Relaxed point defects in Sr2OCl2 (Ibam)

Each is one defect in a periodic cell, named by the atoms that it adds and removes. Nearby atoms may have rearranged, and its site needn't be the most stable one. Unless it was free, the lattice is the bulk crystal's, which may come from another functional.

Y in place of one Sr atom (Cl20O10Sr19Y, atomic moments summing to 0.3 μB), relaxed in r2SCAN+rVV10:
50
Lattice="0 -11.4173 0 3.4629 -5.7086 9.274 -10.3886 -5.7086 3.0913" pbc="T T T"
O 0.095 -11.345 1.445
O -3.479 -5.694 1.543
Cl -2.499 -13.056 3.003
Y -9.054 -16.153 3.099
Cl -6.216 -15.503 3.076
Cl -9.481 -13.376 3.077
Sr -5.574 -12.575 3.098
Sr -8.313 -10.327 3.113
Sr -1.344 -10.247 3.058
Cl -4.395 -9.743 3.092
Cl -7.905 -7.362 3.099
Cl -0.879 -7.349 3.147
Sr -4.847 -6.806 3.104
Sr -2.075 -4.579 3.073
Cl 0.945 -4.04 3.124
O -6.947 -11.463 4.647
O 0.007 -11.404 4.582
O -3.474 -5.654 4.629
Cl -4.362 -13.092 6.139
Sr -1.365 -12.515 6.14
Cl -2.532 -9.713 6.139
Sr -8.977 -18.254 6.18
Sr -4.847 -16.004 6.209
Cl -7.849 -15.471 6.186
Cl -0.881 -15.429 6.196
Sr -8.272 -12.563 6.234
Sr -5.555 -10.305 6.169
Sr 1.374 -10.288 6.159
Cl -6.002 -7.39 6.151
Sr -2.086 -6.791 6.169
Sr 2.118 -4.554 6.187
Cl 0.979 -7.351 6.284
O -3.455 -17.121 7.733
O 0.006 -11.42 7.706
O -6.901 -11.416 7.769
Cl -7.844 -18.779 9.237
Sr -1.402 -10.331 9.241
Cl -4.386 -9.723 9.219
Sr -4.849 -18.243 9.261
Sr -2.09 -16.037 9.31
Cl 0.924 -15.455 9.301
Cl -6.012 -15.416 9.275
Cl -2.545 -13.126 9.269
Sr -5.496 -12.516 9.289
Sr 1.367 -12.523 9.272
Cl 2.577 -9.752 9.287
Cl -0.935 -7.426 9.29
Sr 2.046 -6.84 9.265
O -3.489 -17.156 10.842
O -6.831 -11.303 10.919

Y in place of one Sr atom (Cl48O24Sr47Y, charge +1), relaxed in r2SCAN+rVV10:
120
Lattice="6.9257 11.4173 -6.1826 10.3886 -5.7086 -9.274 -13.8514 0 -6.1826" pbc="T T T"
O 3.57 5.823 -20.179
Cl 0.998 4.069 -18.653
Sr 1.342 1.105 -18.51
Sr 4.849 4.583 -18.498
Sr 2.107 6.885 -18.541
O -0.048 -0.044 -16.99
O 3.453 5.725 -17.028
O 10.385 5.707 -16.995
Cl -2.525 -2.012 -15.452
Sr 1.315 -1.175 -15.452
Cl 2.494 1.663 -15.466
Cl 9.468 1.691 -15.452
Cl -0.893 4.011 -15.517
Cl 5.991 4.032 -15.497
Sr 2.098 4.594 -15.456
Sr -2.085 6.817 -15.455
Sr 4.823 6.839 -15.451
Cl 0.93 7.405 -15.477
Cl 7.829 7.393 -15.461
Y -2.155 -4.732 -15.443
Sr -1.384 1.097 -15.448
Sr 5.523 1.108 -15.447
Cl 12.92 4.038 -15.445
Sr 9.017 4.595 -15.442
O -0.044 -0.046 -13.91
O 6.909 0.004 -13.907
O -3.457 5.706 -13.909
O 3.459 5.716 -13.915
O 10.39 5.715 -13.903
Cl -0.937 -4.048 -12.375
Cl 2.528 -1.689 -12.368
Cl -4.373 -1.645 -12.366
Sr 5.536 -1.102 -12.359
Sr -5.567 1.132 -12.359
Sr 1.347 1.102 -12.388
Sr 8.281 1.125 -12.368
Cl -2.545 1.684 -12.358
Cl 4.352 1.687 -12.373
Cl 11.311 1.691 -12.361
Cl -6.011 4.046 -12.355
Cl 0.907 4.029 -12.382
Cl 7.827 4.037 -12.379
Sr 4.821 4.599 -12.357
Sr 11.77 4.601 -12.364
Sr -4.826 6.831 -12.371
Sr 2.081 6.83 -12.365
Sr 9.017 6.821 -12.357
Cl -0.929 7.412 -12.372
Cl 6.007 7.402 -12.354
Cl 12.956 7.393 -12.366
Cl -4.439 9.827 -12.36
Sr 2.076 -4.587 -12.334
Cl 6.042 -4.016 -12.338
Cl 9.478 -1.64 -12.339
Sr -1.373 -1.132 -12.321
Sr -2.096 4.599 -12.348
Sr -1.367 10.326 -12.346
O -6.93 0.003 -10.81
O 0.003 0.003 -10.807
O 6.916 0.007 -10.815
O -3.469 5.729 -10.815
O 3.453 5.722 -10.819
O 10.391 5.707 -10.816
Sr 4.822 -4.583 -9.268
Cl 7.853 -4.06 -9.258
Cl 4.372 -1.675 -9.257
Sr 1.374 -1.105 -9.262
Sr 8.277 -1.116 -9.273
Sr -8.308 1.124 -9.28
Sr -1.361 1.13 -9.265
Sr 5.55 1.126 -9.269
Cl 9.491 1.644 -9.27
Cl 2.542 1.692 -9.261
Cl -7.862 4.026 -9.256
Cl -0.916 4.044 -9.272
Cl 6.017 4.038 -9.271
Sr -4.851 4.609 -9.276
Sr 2.088 4.609 -9.267
Sr 9.028 4.582 -9.27
Sr -2.097 6.83 -9.259
Sr 4.827 6.834 -9.276
Cl -6.034 7.407 -9.277
Cl 0.919 7.42 -9.271
Cl 7.85 7.404 -9.253
Cl -2.561 9.746 -9.305
Sr 1.378 10.333 -9.276
Cl -9.48 -1.681 -9.227
Cl -2.562 -1.666 -9.244
Sr -5.568 -1.089 -9.25
Cl -4.369 1.693 -9.249
Cl 4.464 9.793 -9.136
O -6.941 0.039 -7.707
O 0.005 0.01 -7.709
O 6.923 0.006 -7.725
O -3.487 5.72 -7.724
O 3.464 5.724 -7.725
Sr -1.36 -1.099 -6.165
Sr 5.556 -1.108 -6.181
Sr -5.538 1.135 -6.172
Sr 1.376 1.134 -6.175
Cl -9.706 1.592 -6.181
Cl 4.378 1.691 -6.164
Cl -6.049 4.025 -6.174
Cl 0.906 4.035 -6.168
Sr -2.102 4.619 -6.186
Sr 4.84 4.611 -6.184
Sr 2.086 6.827 -6.179
Cl 6.011 7.43 -6.175
Sr 5.499 10.294 -6.172
Cl -4.363 -1.665 -6.099
Cl 2.541 -1.672 -6.132
Cl -2.525 1.698 -6.139
O 0.003 0.02 -4.595
O -6.937 0.05 -4.627
O 3.468 5.72 -4.635
Sr 1.395 -1.121 -3.122
Sr -1.342 1.184 -3.086
Cl 2.533 1.66 -3.081
Sr 2.089 4.577 -3.126
O 0.11 0.118 -1.44

Y in place of one Sr atom (Cl20O10Sr19Y, atomic moments summing to 0.4 μB), relaxed in HSE06:
50
Lattice="0 -11.4173 0 3.4629 -5.7086 9.274 -10.3886 -5.7086 3.0913" pbc="T T T"
O 0.041 -11.212 1.399
O -3.47 -5.737 1.523
Y -9.241 -16.025 2.953
Cl -2.511 -13.08 2.981
Cl -7.86 -7.416 3.05
Cl 0.907 -3.908 3.013
Cl -6.331 -15.493 3.068
Sr -5.603 -12.578 3.145
Sr -8.298 -10.338 3.135
Sr -1.391 -10.242 3.06
Cl -4.392 -9.72 3.112
Sr -4.865 -6.784 3.097
Sr -2.097 -4.607 3.062
Cl -0.92 -7.364 3.229
Cl -9.44 -13.184 3.337
O 0 -11.385 4.54
O -3.494 -5.644 4.628
O -6.913 -11.415 4.685
Sr -8.956 -18.119 6.089
Cl -0.814 -15.452 6.137
Cl -4.319 -13.125 6.115
Sr -1.311 -12.554 6.099
Sr 1.357 -10.286 6.137
Cl -2.519 -9.714 6.148
Cl -6.012 -7.402 6.122
Sr -4.844 -16.03 6.231
Sr -5.536 -10.313 6.207
Sr -2.088 -6.774 6.164
Cl -7.805 -15.354 6.305
Sr -8.316 -12.454 6.252
Cl 0.952 -7.356 6.308
Sr 2.244 -4.519 6.309
O -3.469 -17.16 7.744
O 0.022 -11.459 7.676
O -6.898 -11.396 7.785
Cl -7.816 -18.712 9.171
Cl -2.551 -13.149 9.226
Sr -5.52 -12.616 9.232
Sr 1.367 -12.58 9.232
Sr -1.36 -10.366 9.214
Cl -4.357 -9.814 9.233
Sr -4.823 -18.307 9.294
Sr -2.144 -16.059 9.326
Cl -5.995 -15.49 9.307
Cl 0.805 -15.532 9.307
Cl 2.543 -9.77 9.263
Cl -0.943 -7.457 9.298
Sr 2.041 -6.881 9.284
O -3.496 -17.195 10.863
O -6.818 -11.571 10.899

Y in place of one Sr atom (Cl20O10Sr19Y, charge -1, atomic moments summing to 0.7 μB), relaxed in HSE06:
50
Lattice="0 -11.4173 0 3.4629 -5.7086 9.274 -10.3886 -5.7086 3.0913" pbc="T T T"
O 0.201 -11.324 1.443
O -3.627 -5.705 1.551
Cl -2.421 -13.027 2.954
Sr -1.203 -10.234 3.03
Cl -4.31 -9.581 3.044
Y -8.813 -16.218 3.108
Cl -6.107 -15.089 3.085
Cl -9.557 -13.455 3.131
Sr -5.449 -12.369 3.107
Sr -8.453 -10.598 3.119
Cl -8.121 -7.828 3.11
Cl -0.904 -7.292 3.145
Sr -5.193 -6.658 3.097
Sr -2.247 -4.591 3.06
Cl 0.872 -4.015 3.139
O 0.07 -11.419 4.573
O -3.615 -5.64 4.614
O -6.931 -11.445 4.681
Cl -2.47 -9.721 6.047
Sr -8.852 -18.217 6.121
Cl -4.28 -13.093 6.052
Sr -1.295 -12.564 6.092
Sr -2.209 -6.771 6.105
Sr -4.971 -15.99 6.178
Cl -0.841 -15.49 6.171
Sr -5.515 -10.337 6.2
Sr 1.343 -10.286 6.198
Sr -8.264 -12.478 6.308
Cl -5.959 -7.481 6.301
Cl 0.957 -7.324 6.292
Sr 2.244 -4.564 6.268
Cl -7.917 -15.304 6.415
O -3.508 -17.092 7.698
O -0.046 -11.426 7.713
O -6.833 -11.426 7.818
Cl -4.379 -9.622 9.012
Cl -2.475 -13.23 9.072
Sr -4.846 -18.227 9.244
Sr -1.487 -10.32 9.243
Cl -7.842 -18.777 9.326
Sr -2.108 -16.072 9.261
Cl 0.927 -15.541 9.257
Cl -6.045 -15.433 9.335
Sr 1.184 -12.582 9.32
Cl 2.458 -9.837 9.322
Cl -0.854 -7.417 9.262
Sr 2.235 -6.856 9.28
Sr -5.358 -12.507 9.371
O -3.477 -17.171 10.823
O -6.711 -11.335 10.939

Y in place of one Sr atom (Cl20O10Sr19Y, charge -2, atomic moments summing to 0.3 μB), relaxed in HSE06:
50
Lattice="0 -11.4173 0 3.4629 -5.7086 9.274 -10.3886 -5.7086 3.0913" pbc="T T T"
O 0.08 -11.344 1.435
O -3.498 -5.712 1.529
Cl -6.244 -15.423 3.034
Cl -2.506 -13.104 3.014
Sr -1.339 -10.278 3.042
Sr -2.082 -4.618 3.05
Y -9.058 -16.157 3.095
Cl -9.491 -13.383 3.096
Sr -5.557 -12.539 3.098
Sr -8.347 -10.387 3.12
Cl -4.363 -9.694 3.092
Cl -7.903 -7.439 3.066
Sr -4.903 -6.766 3.093
Cl 0.914 -3.98 3.131
Cl -0.909 -7.397 3.191
O 0.033 -11.404 4.565
O -3.491 -5.659 4.618
O -6.921 -11.457 4.656
Sr -8.93 -18.208 6.134
Cl -4.314 -13.119 6.135
Sr -1.312 -12.535 6.117
Cl -2.532 -9.735 6.126
Sr -4.873 -16.036 6.199
Cl -0.866 -15.458 6.182
Cl -7.847 -15.392 6.2
Sr -8.311 -12.508 6.22
Sr -5.547 -10.334 6.192
Sr 1.378 -10.279 6.152
Cl -5.992 -7.44 6.165
Sr -2.114 -6.798 6.16
Sr 2.16 -4.542 6.214
Cl 0.94 -7.325 6.277
O -3.469 -17.14 7.728
O 0.01 -11.416 7.693
O -6.906 -11.421 7.775
Cl -7.821 -18.76 9.234
Cl -6.016 -15.472 9.237
Cl -2.556 -13.121 9.238
Sr -1.385 -10.327 9.228
Cl -4.361 -9.762 9.172
Sr -4.83 -18.278 9.277
Sr -2.125 -16.038 9.3
Cl 0.884 -15.46 9.272
Sr -5.517 -12.547 9.306
Sr 1.379 -12.517 9.26
Cl 2.56 -9.735 9.268
Cl -0.916 -7.415 9.282
Sr 2.057 -6.848 9.263
O -3.484 -17.167 10.839
O -6.83 -11.36 10.923

V in place of one Sr atom (Cl20O10Sr19V, charge +3), loosely relaxed in r2SCAN+rVV10:
50
Lattice="0 -11.4173 0 3.4629 -5.7086 9.274 -10.3886 -5.7086 3.0913" pbc="T T T"
O 0.336 -11.108 1.314
O -3.543 -5.611 1.548
Cl -2.403 -12.97 2.895
Cl -9.508 -14.133 3.017
Cl -0.857 -7.276 3.017
V -9.172 -16.361 3.072
Cl -6.824 -15.772 3.053
Sr -5.647 -12.68 3.117
Sr -8.209 -10.247 3.066
Cl -4.543 -9.747 3.067
Cl -8.136 -7.215 3.115
Sr -4.863 -6.744 3.131
Sr -2.075 -4.529 3.053
Sr -1.459 -10.128 3.179
Cl 1.012 -3.914 3.19
O 0.027 -11.329 4.511
O -7.013 -11.525 4.628
O -3.488 -5.55 4.618
Cl -2.497 -9.664 5.977
Cl -4.313 -13.04 6.136
Sr -1.321 -12.504 6.082
Sr -5.582 -10.293 6.111
Cl -5.939 -7.377 6.086
Sr -2.076 -6.732 6.13
Sr 2.105 -4.431 6.089
Cl -0.843 -15.399 6.24
Sr 1.373 -10.226 6.189
Sr -8.808 -18.164 6.316
Sr -4.8 -15.961 6.28
Sr -8.287 -12.539 6.28
Cl 1.076 -7.253 6.446
Cl -7.744 -15.39 6.459
O -3.415 -17.126 7.735
O -0.009 -11.417 7.68
O -6.908 -11.398 7.805
Cl -4.368 -9.775 8.96
Sr -5.377 -12.566 9.085
Sr -4.792 -18.307 9.191
Sr -1.448 -10.34 9.175
Cl -7.788 -18.688 9.282
Sr 1.212 -12.558 9.3
Cl -0.97 -7.467 9.341
Sr 1.907 -6.991 9.295
Sr -2.096 -16.076 9.351
Cl 0.993 -15.611 9.355
Cl -5.921 -15.395 9.433
Cl -2.485 -13.167 9.375
Cl 2.621 -9.833 9.354
O -3.526 -17.279 10.862
O -6.611 -11.171 11.047

V in place of one Sr atom (Cl20O10Sr19V, charge +1, atomic moments summing to 1.8 μB), relaxed in r2SCAN+rVV10:
50
Lattice="0 -11.4173 0 3.4629 -5.7086 9.274 -10.3886 -5.7086 3.0913" pbc="T T T"
O 0.188 -11.136 1.373
O -3.572 -5.646 1.55
Cl -2.395 -13.007 2.901
Cl -6.848 -15.666 3.05
V -9.319 -16.047 3.097
Cl -9.646 -13.655 3.075
Sr -5.632 -12.722 3.142
Sr -8.336 -10.429 3.143
Sr -1.359 -10.18 3.08
Cl -4.471 -9.722 3.091
Cl -8.042 -7.532 3.103
Sr -4.976 -6.728 3.125
Sr -2.109 -4.554 3.06
Cl 1.001 -3.95 3.144
Cl -0.876 -7.281 3.163
O 0.075 -11.367 4.497
O -3.545 -5.564 4.626
O -6.969 -11.57 4.683
Cl -4.256 -13.083 6.021
Sr -1.269 -12.548 6.031
Cl -2.414 -9.699 5.987
Sr -8.858 -18.141 6.089
Sr -5.527 -10.345 6.134
Sr 1.415 -10.278 6.149
Cl -5.931 -7.394 6.112
Sr -2.109 -6.758 6.135
Cl -0.842 -15.457 6.161
Sr 2.162 -4.471 6.173
Sr -4.801 -15.956 6.324
Sr -8.27 -12.542 6.347
Cl -7.732 -15.392 6.449
Cl 1.068 -7.306 6.395
O 0.037 -11.468 7.656
O -3.422 -17.145 7.77
O -6.847 -11.413 7.832
Cl -4.281 -9.736 8.912
Sr -1.376 -10.322 9.124
Cl -7.788 -18.726 9.174
Sr -4.813 -18.319 9.25
Cl 0.876 -15.54 9.308
Cl -2.509 -13.143 9.252
Sr 1.247 -12.579 9.313
Cl 2.535 -9.813 9.333
Cl -0.89 -7.442 9.326
Sr 2.115 -6.855 9.28
Sr -2.125 -16.076 9.41
Cl -5.902 -15.387 9.414
Sr -5.414 -12.45 9.384
O -3.513 -17.297 10.894
O -6.737 -11.137 10.992

V in place of one Sr atom (Cl20O10Sr19V, charge -1, atomic moments summing to 3 μB), loosely relaxed in r2SCAN+rVV10:
50
Lattice="0 -11.4173 0 3.4629 -5.7086 9.274 -10.3886 -5.7086 3.0913" pbc="T T T"
O -0.122 -11.303 1.403
O -3.383 -5.893 1.515
Cl -2.492 -13.094 3
Sr -1.37 -10.21 3.05
Cl -4.385 -9.77 3.04
V -10.006 -15.672 3.103
Cl -5.771 -15.464 3.052
Sr -5.562 -12.58 3.136
Cl -7.858 -7.53 3.098
Sr -4.856 -6.861 3.086
Sr -2.105 -4.649 3.063
Cl 0.975 -3.947 3.088
Cl -9.363 -13.243 3.176
Sr -8.346 -10.393 3.18
Cl -0.779 -7.326 3.241
O 0.083 -11.391 4.506
O -3.431 -5.803 4.633
O -6.896 -11.448 4.715
Sr -8.964 -18.079 5.89
Cl -0.958 -15.441 6.03
Sr -1.286 -12.524 6.044
Cl -2.465 -9.742 6.006
Sr -4.777 -16.014 6.13
Cl -4.283 -13.096 6.106
Sr 1.45 -10.332 6.119
Sr -5.509 -10.325 6.248
Cl -5.997 -7.403 6.173
Sr -2.06 -6.832 6.226
Sr 2.054 -4.522 6.206
Sr -8.211 -12.556 6.295
Cl 0.974 -7.407 6.298
Cl -7.694 -15.425 6.392
O -3.483 -17.128 7.74
O 0.069 -11.491 7.662
O -6.874 -11.4 7.852
Cl -4.204 -9.721 9.031
Cl 0.624 -15.554 9.13
Sr 1.448 -12.687 9.208
Cl -7.766 -18.766 9.281
Sr -4.815 -18.297 9.296
Cl -2.578 -13.058 9.264
Sr -1.251 -10.387 9.271
Cl 2.49 -9.786 9.319
Cl -1.012 -7.437 9.272
Sr 1.967 -6.866 9.268
Sr -2.253 -15.964 9.352
Cl -5.913 -15.345 9.434
Sr -5.51 -12.349 9.564
O -3.507 -17.188 10.886
O -7.041 -11.275 10.959

V in place of one Sr atom (Cl20O10Sr19V, charge -3, atomic moments summing to 2.5 μB), loosely relaxed in r2SCAN+rVV10:
50
Lattice="0 -11.4173 0 3.4629 -5.7086 9.274 -10.3886 -5.7086 3.0913" pbc="T T T"
O -0.118 -11.304 1.406
O -3.354 -5.896 1.504
Cl -2.52 -13.105 3.016
Sr -2.061 -4.662 3.049
V -10.02 -15.677 3.099
Cl -5.743 -15.469 3.053
Cl -9.318 -13.282 3.073
Sr -5.582 -12.583 3.137
Sr -1.417 -10.237 3.054
Cl -4.42 -9.777 3.122
Cl -7.839 -7.535 3.101
Sr -4.83 -6.863 3.07
Cl 0.964 -3.929 3.083
Sr -8.366 -10.397 3.185
Cl -0.776 -7.364 3.217
O 0.08 -11.377 4.504
O -3.405 -5.8 4.621
O -6.916 -11.459 4.729
Sr -8.957 -18.067 5.908
Sr -1.282 -12.524 6.043
Cl -2.458 -9.749 6.044
Sr -4.769 -16.018 6.107
Cl -0.971 -15.438 6.082
Cl -4.279 -13.092 6.117
Sr 1.465 -10.328 6.123
Cl -5.979 -7.41 6.121
Sr -5.498 -10.327 6.245
Sr -2.045 -6.84 6.223
Sr 2.024 -4.514 6.228
Sr -8.227 -12.532 6.344
Cl 0.965 -7.406 6.286
Cl -7.676 -15.401 6.364
O -3.499 -17.148 7.728
O 0.09 -11.505 7.653
O -6.862 -11.366 7.872
Cl -4.179 -9.709 9.048
Cl -7.776 -18.769 9.167
Cl 0.595 -15.557 9.221
Sr 1.497 -12.692 9.197
Sr -4.838 -18.295 9.298
Sr -2.27 -15.965 9.329
Cl -2.578 -13.051 9.279
Sr -1.22 -10.391 9.258
Cl 2.49 -9.765 9.301
Cl -1.039 -7.437 9.277
Sr 1.919 -6.861 9.293
Cl -5.893 -15.316 9.411
Sr -5.511 -12.321 9.593
O -3.516 -17.174 10.884
O -7.087 -11.295 10.969

V in place of one Sr atom (Cl20O10Sr19V, charge -2, atomic moments summing to 3.3 μB), loosely relaxed in r2SCAN+rVV10:
50
Lattice="0 -11.4173 0 3.4629 -5.7086 9.274 -10.3886 -5.7086 3.0913" pbc="T T T"
O -0.169 -11.329 1.374
O -3.337 -5.956 1.523
Cl -5.733 -15.487 3.044
Cl -2.495 -13.111 3.02
Sr -1.329 -10.136 2.996
Cl -4.386 -9.794 3.017
V -10.183 -15.573 3.06
Cl -7.819 -7.556 3.092
Sr -4.822 -6.888 3.102
Sr -2.076 -4.673 3.065
Cl 0.99 -3.904 3.052
Cl -9.457 -13.112 3.188
Sr -5.555 -12.595 3.16
Sr -8.378 -10.416 3.217
Cl -0.747 -7.265 3.366
O 0.1 -11.328 4.478
O -6.887 -11.467 4.737
O -3.41 -5.814 4.651
Sr -8.955 -17.998 5.842
Cl -2.461 -9.725 5.922
Cl -0.974 -15.417 5.982
Sr -1.269 -12.493 5.985
Cl -4.26 -13.108 6.1
Sr 1.479 -10.324 6.121
Cl -5.965 -7.429 6.083
Sr -4.744 -16.037 6.155
Sr -8.207 -12.557 6.327
Sr -5.496 -10.34 6.256
Cl 0.961 -7.426 6.333
Sr -2.046 -6.833 6.269
Sr 2.087 -4.473 6.252
Cl -7.593 -15.408 6.476
O 0.084 -11.515 7.633
O -3.521 -17.182 7.786
O -6.858 -11.381 7.872
Cl -4.065 -9.749 8.913
Cl -7.784 -18.696 9.062
Cl 0.492 -15.62 9.073
Sr 1.46 -12.77 9.168
Cl -2.565 -13.041 9.27
Sr -1.172 -10.415 9.284
Cl 2.431 -9.788 9.305
Cl -1.067 -7.465 9.302
Sr 1.896 -6.879 9.293
Sr -4.847 -18.39 9.393
Sr -2.365 -15.948 9.396
Cl -5.839 -15.306 9.487
Sr -5.5 -12.273 9.637
O -3.525 -17.228 10.934
O -7.123 -11.356 10.983

V in place of one Sr atom (Cl20O10Sr19V, atomic moments summing to 2.5 μB), loosely relaxed in r2SCAN+rVV10:
50
Lattice="0 -11.4173 0 3.4629 -5.7086 9.274 -10.3886 -5.7086 3.0913" pbc="T T T"
O -0.03 -11.228 1.416
O -3.409 -5.832 1.535
Cl -2.46 -13.085 2.943
V -9.718 -15.904 3.089
Cl -5.863 -15.463 3.05
Cl -9.446 -13.421 3.114
Sr -5.576 -12.588 3.115
Sr -1.405 -10.223 3.104
Cl -4.425 -9.772 3.083
Cl -7.931 -7.502 3.093
Sr -4.872 -6.84 3.096
Sr -2.097 -4.65 3.091
Cl 0.97 -3.975 3.128
Sr -8.344 -10.393 3.153
Cl -0.782 -7.363 3.156
O 0.045 -11.411 4.526
O -3.436 -5.787 4.641
O -6.932 -11.469 4.689
Sr -8.953 -18.132 5.995
Cl -2.474 -9.741 6.029
Sr -4.794 -16.008 6.141
Cl -0.94 -15.447 6.126
Cl -4.293 -13.088 6.078
Sr -1.297 -12.527 6.12
Sr 1.419 -10.31 6.112
Sr 2.058 -4.514 6.134
Sr -5.518 -10.328 6.206
Cl -6.008 -7.409 6.166
Sr -2.076 -6.83 6.233
Cl -7.735 -15.449 6.33
Sr -8.208 -12.585 6.277
Cl 1.003 -7.369 6.313
O -3.485 -17.119 7.741
O 0.056 -11.423 7.687
O -6.875 -11.413 7.826
Cl -4.255 -9.71 9.064
Cl 0.769 -15.485 9.246
Cl -2.551 -13.072 9.244
Sr 1.401 -12.6 9.23
Cl -7.807 -18.773 9.297
Sr -4.842 -18.278 9.267
Sr -2.208 -15.985 9.341
Sr -1.302 -10.345 9.295
Cl 2.522 -9.75 9.336
Cl -0.972 -7.399 9.261
Sr 1.978 -6.839 9.264
Cl -5.953 -15.349 9.404
Sr -5.472 -12.393 9.46
O -3.522 -17.193 10.865
O -6.958 -11.206 10.93

V in place of one Sr atom (Cl20O10Sr19V, charge +2, atomic moments summing to 0.9 μB), loosely relaxed in r2SCAN+rVV10:
50
Lattice="0 -11.4173 0 3.4629 -5.7086 9.274 -10.3886 -5.7086 3.0913" pbc="T T T"
O 0.292 -11.058 1.381
O -3.56 -5.642 1.549
Cl -2.367 -12.977 2.906
Cl -9.692 -13.956 3.036
Sr -2.097 -4.542 3.047
V -9.247 -16.26 3.074
Cl -6.866 -15.681 3.055
Sr -5.637 -12.703 3.129
Sr -8.243 -10.302 3.088
Sr -1.393 -10.136 3.122
Cl -4.528 -9.704 3.08
Cl -8.226 -7.321 3.108
Cl -0.863 -7.264 3.139
Sr -4.95 -6.711 3.128
Cl 1.003 -3.913 3.173
O 0.055 -11.33 4.509
O -6.987 -11.532 4.642
O -3.525 -5.544 4.619
Sr -1.293 -12.53 6.039
Cl -2.442 -9.684 5.963
Cl -4.292 -13.058 6.105
Sr -5.546 -10.311 6.112
Cl -5.944 -7.378 6.057
Sr -2.095 -6.748 6.115
Sr 2.139 -4.436 6.127
Sr -8.828 -18.141 6.221
Cl -0.84 -15.432 6.233
Sr 1.401 -10.258 6.186
Sr -4.789 -15.958 6.321
Sr -8.284 -12.53 6.283
Cl -7.715 -15.377 6.491
Cl 1.11 -7.278 6.454
O 0.019 -11.476 7.668
O -3.418 -17.168 7.755
O -6.892 -11.392 7.797
Cl -4.303 -9.766 8.897
Sr -1.408 -10.351 9.139
Cl -7.779 -18.698 9.17
Sr -4.795 -18.337 9.239
Sr -5.408 -12.505 9.2
Sr 1.22 -12.61 9.317
Cl 2.586 -9.863 9.343
Sr 2.028 -6.949 9.299
Sr -2.091 -16.101 9.369
Cl 0.932 -15.624 9.355
Cl -5.884 -15.395 9.439
Cl -2.516 -13.17 9.357
Cl -0.905 -7.489 9.364
O -3.508 -17.292 10.876
O -6.635 -11.096 10.96

V in place of one Sr atom (Cl20O10Sr19V, charge +3), loosely relaxed in HSE06:
50
Lattice="0 -11.4173 0 3.4629 -5.7086 9.274 -10.3886 -5.7086 3.0913" pbc="T T T"
O 0.348 -11.107 1.286
O -3.554 -5.614 1.541
Cl -2.404 -12.969 2.876
Cl -9.521 -14.159 3.02
Cl -0.86 -7.291 3.021
Sr -2.089 -4.537 3.042
V -9.169 -16.366 3.066
Cl -6.853 -15.77 3.062
Sr -5.667 -12.664 3.122
Sr -8.204 -10.246 3.067
Cl -4.536 -9.722 3.073
Cl -8.133 -7.187 3.116
Sr -4.857 -6.74 3.128
Sr -1.466 -10.132 3.196
Cl 1.007 -3.887 3.194
O 0.027 -11.323 4.51
O -7.019 -11.512 4.634
O -3.49 -5.551 4.614
Cl -2.492 -9.653 5.968
Cl -4.308 -13.05 6.128
Sr -1.314 -12.508 6.072
Sr -5.58 -10.299 6.11
Cl -5.954 -7.388 6.08
Sr -2.082 -6.72 6.13
Sr 2.104 -4.432 6.073
Cl -0.824 -15.395 6.239
Sr 1.373 -10.23 6.189
Sr -8.801 -18.152 6.338
Sr -4.782 -15.97 6.29
Sr -8.287 -12.532 6.279
Cl -7.721 -15.388 6.47
Cl 1.078 -7.251 6.463
O -3.409 -17.132 7.742
O -0.009 -11.422 7.67
O -6.907 -11.397 7.806
Cl -4.346 -9.782 8.948
Sr -5.365 -12.561 9.066
Sr -4.782 -18.31 9.197
Sr -1.444 -10.35 9.161
Cl -7.785 -18.7 9.275
Sr 1.202 -12.552 9.294
Sr 1.868 -7.004 9.294
Sr -2.094 -16.091 9.361
Cl 0.99 -15.624 9.373
Cl -5.924 -15.374 9.441
Cl -2.5 -13.18 9.377
Cl 2.629 -9.821 9.356
Cl -0.968 -7.491 9.351
O -3.531 -17.274 10.866
O -6.6 -11.168 11.062

V in place of one Sr atom (Cl20O10Sr19V, charge +2, atomic moments summing to 0.9 μB), loosely relaxed in HSE06:
50
Lattice="0 -11.4173 0 3.4629 -5.7086 9.274 -10.3886 -5.7086 3.0913" pbc="T T T"
O 0.294 -11.066 1.37
O -3.564 -5.646 1.543
Cl -2.368 -12.986 2.884
Cl -9.705 -13.98 3.037
Sr -2.114 -4.555 3.042
V -9.254 -16.265 3.074
Cl -6.885 -15.693 3.054
Sr -5.66 -12.684 3.134
Sr -8.232 -10.304 3.082
Sr -1.387 -10.135 3.133
Cl -4.511 -9.689 3.084
Cl -8.226 -7.323 3.113
Cl -0.866 -7.271 3.14
Sr -4.935 -6.707 3.129
Cl 0.985 -3.895 3.164
O 0.052 -11.334 4.509
O -3.524 -5.546 4.621
O -6.997 -11.521 4.651
Sr -1.291 -12.529 6.04
Cl -2.442 -9.672 5.958
Cl -5.961 -7.391 6.043
Cl -4.284 -13.07 6.097
Sr -5.546 -10.32 6.117
Sr -2.1 -6.737 6.122
Sr 2.143 -4.434 6.121
Sr -8.816 -18.127 6.241
Cl -0.823 -15.426 6.221
Sr 1.403 -10.271 6.181
Sr -4.783 -15.969 6.324
Sr -8.277 -12.528 6.297
Cl -7.698 -15.374 6.495
Cl 1.109 -7.28 6.473
O 0.015 -11.47 7.661
O -3.414 -17.164 7.758
O -6.891 -11.389 7.804
Cl -4.286 -9.773 8.898
Sr -1.402 -10.354 9.136
Cl -7.776 -18.713 9.17
Sr -4.791 -18.334 9.23
Sr -5.399 -12.502 9.184
Sr 1.218 -12.592 9.306
Cl 2.598 -9.832 9.349
Sr 2.004 -6.947 9.29
Sr -2.091 -16.109 9.372
Cl 0.93 -15.628 9.361
Cl -5.895 -15.376 9.442
Cl -2.53 -13.177 9.367
Cl -0.884 -7.497 9.371
O -3.513 -17.289 10.869
O -6.633 -11.104 10.973
